Relaxed structures: Fm-3m MgO(100) on I4/mmm Ca4As2O(001)

5 cells of MgO(100) on 2 of Ca4As2O(001), with [031] along [1-10]; the film is strained by −3.2% and −3.2% in the plane and +2.1% along its normal. The learned potential PET-MAD placed the film on the substrate, for up to three pairs of terminations. DFT then relaxed up to 6 Å on each side of the interface, with the rest of the substrate held and the rest of the film rigid, and the same atoms of each slab alone.

The strained slab of Fm-3m MgO(100) alone (45 Mg and 45 O atoms), relaxed in r2SCAN+rVV10:
90
Lattice="4.5304 4.5304 0 -4.5304 4.5304 0 0 0 30.24" pbc="T T F"
O 1.386 1.847 6.532
O -1.332 2.753 6.532
O 2.292 4.565 6.532
O -0.426 5.471 6.532
O 0.48 8.19 6.532
Mg -0.426 0.941 6.568
Mg 0.48 3.659 6.568
Mg -2.238 4.565 6.568
Mg 1.386 6.377 6.568
Mg -1.332 7.283 6.568
O -0.426 0.941 8.7
Mg 1.386 1.847 8.694
Mg -1.332 2.753 8.694
O 0.48 3.659 8.7
O -2.238 4.565 8.7
Mg 2.292 4.565 8.694
Mg -0.426 5.471 8.694
O 1.386 6.377 8.7
O -1.332 7.283 8.7
Mg 0.48 8.189 8.694
Mg -0.426 0.941 10.841
O 1.386 1.847 10.841
O -1.332 2.753 10.841
Mg 0.48 3.659 10.841
Mg -2.238 4.565 10.841
O 2.292 4.565 10.841
O -0.426 5.471 10.841
Mg 1.386 6.377 10.841
Mg -1.332 7.283 10.841
O 0.48 8.189 10.841
O -0.426 0.941 12.984
Mg 1.386 1.847 12.984
Mg -1.332 2.753 12.984
O 0.48 3.659 12.984
O -2.238 4.565 12.984
Mg 2.292 4.565 12.984
Mg -0.426 5.471 12.984
O 1.386 6.377 12.984
O -1.332 7.283 12.984
Mg 0.48 8.189 12.984
Mg -0.426 0.941 15.12
O 1.386 1.847 15.12
O -1.332 2.753 15.12
Mg 0.48 3.659 15.12
Mg -2.238 4.565 15.12
O 2.292 4.565 15.12
O -0.426 5.471 15.12
Mg 1.386 6.377 15.12
Mg -1.332 7.283 15.12
O 0.48 8.189 15.12
O -0.426 0.941 17.255
Mg 1.386 1.847 17.255
Mg -1.332 2.753 17.255
O 0.48 3.659 17.255
O -2.238 4.565 17.255
Mg 2.292 4.565 17.255
Mg -0.426 5.471 17.255
O 1.386 6.377 17.255
O -1.332 7.283 17.255
Mg 0.48 8.189 17.255
Mg -0.427 0.941 19.395
O 1.385 1.847 19.374
O -1.333 2.753 19.374
Mg 0.479 3.659 19.395
Mg -2.239 4.565 19.395
O 2.291 4.565 19.374
O -0.427 5.471 19.374
Mg 1.385 6.377 19.395
Mg -1.333 7.283 19.395
O 0.479 8.189 19.374
O -0.428 0.941 21.506
Mg 1.384 1.847 21.526
Mg -1.334 2.753 21.526
O 0.478 3.659 21.506
O -2.24 4.565 21.506
Mg 2.29 4.565 21.526
Mg -0.428 5.471 21.526
O 1.384 6.377 21.506
O -1.334 7.283 21.506
Mg 0.478 8.19 21.526
Mg -0.428 0.941 23.655
O 1.384 1.847 23.664
O -1.334 2.754 23.664
Mg 0.478 3.66 23.655
Mg -2.24 4.566 23.655
O 2.29 4.566 23.664
O -0.428 5.472 23.664
Mg 1.384 6.378 23.655
Mg -1.334 7.284 23.655
O 0.478 8.19 23.664
